Relaxed surfaces of YZr3N4 (R-3m)

Miller indices refer to the conventional cell with roughly a = 3.3 Å, c = 32.1 Å. A slab's termination, or an adsorbate's site, needn't be the most stable one. Unless it was free, the lattice is the bulk crystal's, which may come from another functional.

A (01-18) slab (20 N, 5 Y and 15 Zr atoms), relaxed in r2SCAN:
40
Lattice="3.2855 0 0 0 13.1751 0 0 0 24.7581" pbc="T T F"
N 0 0.001 7.718
N 0 3.184 7.651
Y 1.643 5.013 7.659
N 0 6.768 7.727
N 0 9.945 7.739
Zr 1.643 1.595 7.818
Zr 1.643 8.35 7.907
Zr 1.643 11.554 7.91
N 1.643 1.601 9.953
Y 0 3.374 10.04
N 1.643 5.098 10.032
Zr 0 6.684 10.055
N 1.643 8.305 10.079
Zr 0 9.926 10.098
N 1.643 11.545 10.082
Zr 0 13.151 10.067
Y 1.643 1.704 12.379
N 0 3.46 12.408
Zr 1.643 5.055 12.4
N 0 6.666 12.351
Zr 1.643 8.292 12.379
N 0 9.918 12.407
Zr 1.643 11.529 12.358
N 0 13.124 12.35
Y 0 0.035 14.719
Zr 0 3.433 14.691
N 1.643 5.039 14.676
Zr 0 6.658 14.66
N 1.643 8.279 14.679
Zr 0 9.9 14.703
N 1.643 11.486 14.726
N 1.643 1.808 14.805
Zr 1.643 5.03 16.848
Zr 1.643 1.814 16.94
Zr 1.643 8.234 16.851
N 0 3.408 17.04
N 0 6.639 17.02
N 0 9.816 17.031
N 0 0.225 17.107
Y 1.643 11.571 17.1

A (0 1 -1 11) slab (40 N, 10 Y and 30 Zr atoms), relaxed in r2SCAN:
80
Lattice="6.5711 0 0 1.6428 14.9953 0 0 0 25.5188" pbc="T T F"
Y 6.572 0.468 7.523
N 1.535 1.953 8.044
N 5.038 1.953 8.044
Zr 3.286 3.282 8.368
Zr 6.571 3.472 8.429
N 1.66 4.95 8.521
N 4.912 4.951 8.52
Zr 3.287 6.466 8.918
Zr 6.57 6.512 8.944
N 1.648 8.076 8.985
N 4.924 8.074 8.987
Zr 3.281 9.622 9.297
Zr 6.576 9.638 9.297
N 4.93 11.204 9.34
N 1.641 11.178 9.38
Y 3.292 12.954 9.507
Y 6.564 12.959 9.508
N 1.643 14.772 9.799
N 4.928 14.717 10.012
Zr 1.694 1.276 10.169
Zr 4.878 1.276 10.168
N 3.286 2.918 10.478
N 6.571 2.957 10.497
Zr 1.672 4.543 10.848
Zr 4.9 4.543 10.848
N 3.284 6.143 11.055
N 6.572 6.118 11.055
Zr 1.647 7.703 11.309
Zr 4.924 7.702 11.31
N 3.287 9.323 11.389
N 6.569 9.323 11.385
Y 1.643 11.062 11.742
Y 4.928 11.058 11.737
N 3.282 12.775 11.873
N 6.573 12.774 11.873
Zr 4.929 14.296 12.219
Zr 1.643 14.351 12.164
N 1.641 0.947 12.417
N 4.93 0.948 12.417
Zr 3.286 2.529 12.701
Zr 6.57 2.568 12.817
N 1.645 4.149 13.102
N 4.926 4.149 13.102
Zr 6.57 5.796 13.3
Zr 3.286 5.741 13.355
N 1.646 7.318 13.646
N 4.926 7.318 13.646
Y 3.286 9.03 13.777
Y 6.572 9.034 13.782
N 1.642 10.769 14.13
N 4.93 10.769 14.134
Zr 3.281 12.39 14.21
Zr 6.576 12.39 14.209
N 1.644 13.949 14.464
N 4.927 13.974 14.464
Zr 1.614 0.554 14.67
Zr 4.957 0.554 14.671
N 3.286 2.14 15.022
N 6.571 2.179 15.041
Zr 1.592 3.821 15.35
Zr 4.979 3.821 15.35
N 6.571 5.376 15.506
N 3.285 5.321 15.72
Y 1.637 7.138 16.012
Y 4.936 7.134 16.011
N 3.287 8.914 16.139
N 6.569 8.888 16.178
Zr 1.647 10.47 16.222
Zr 4.924 10.455 16.222
N 3.281 12.017 16.534
N 6.576 12.019 16.531
Zr 1.641 13.626 16.6
Zr 4.929 13.58 16.575
N 1.625 0.147 16.998
N 4.945 0.146 16.999
Zr 3.285 1.625 17.09
Zr 6.571 1.815 17.151
N 1.751 3.143 17.475
N 4.819 3.144 17.475
Y 3.284 4.629 17.995

A (01-15) slab (32 N, 8 Y and 24 Zr atoms), relaxed in r2SCAN:
64
Lattice="6.5711 0 0 1.6428 11.7686 0 0 0 25.7165" pbc="T T F"
Y 1.646 11.313 7.44
N 3.164 9.805 7.972
N 6.696 9.806 7.973
Zr 4.927 8.477 8.39
Zr 1.643 8.326 8.477
N 3.322 6.837 8.679
N 6.537 6.83 8.675
Zr 4.935 5.331 9.147
Zr 1.64 5.285 9.172
N 3.293 3.721 9.318
N 6.563 3.752 9.366
N 6.574 0.561 9.637
Zr 1.661 2.192 9.667
Zr 4.908 2.208 9.675
N 3.284 0.687 10
Y 3.315 10.699 10.159
Y 6.542 10.702 10.156
N 1.645 8.88 10.523
N 4.928 8.913 10.464
Zr 3.283 7.323 10.979
Zr 6.575 7.324 10.978
N 4.926 5.744 11.231
N 1.646 5.753 11.253
Zr 3.281 4.169 11.633
Zr 6.577 4.18 11.646
N 1.63 2.542 11.758
N 4.938 2.553 11.772
Zr 6.568 0.98 12.246
Zr 3.285 0.992 12.257
N 3.285 11.186 12.499
N 6.571 11.188 12.495
Y 1.641 9.477 12.861
Y 4.93 9.474 12.855
N 3.286 7.765 13.218
N 6.572 7.763 13.222
Zr 1.643 6.19 13.46
Zr 4.931 6.203 13.47
N 6.562 4.629 13.945
N 3.298 4.64 13.958
Zr 1.648 3.014 14.083
Zr 4.923 3.002 14.07
N 3.283 1.43 14.463
N 6.573 1.438 14.485
Zr 3.288 11.628 14.737
Zr 6.567 11.627 14.739
N 4.926 10.07 15.194
N 1.643 10.038 15.253
Y 6.601 8.249 15.561
Y 3.256 8.252 15.558
N 1.644 6.496 15.716
Zr 3.267 4.99 16.05
Zr 6.592 4.975 16.041
N 4.925 6.621 16.08
N 4.936 3.43 16.351
N 1.636 3.461 16.398
Zr 3.288 1.898 16.545
Zr 6.564 1.851 16.57
N 1.606 0.346 17.038
N 4.963 0.352 17.041
Zr 4.928 10.625 17.239
Zr 1.644 10.474 17.326
N 3.407 9.146 17.745
N 6.446 9.145 17.743
Y 4.925 7.638 18.277
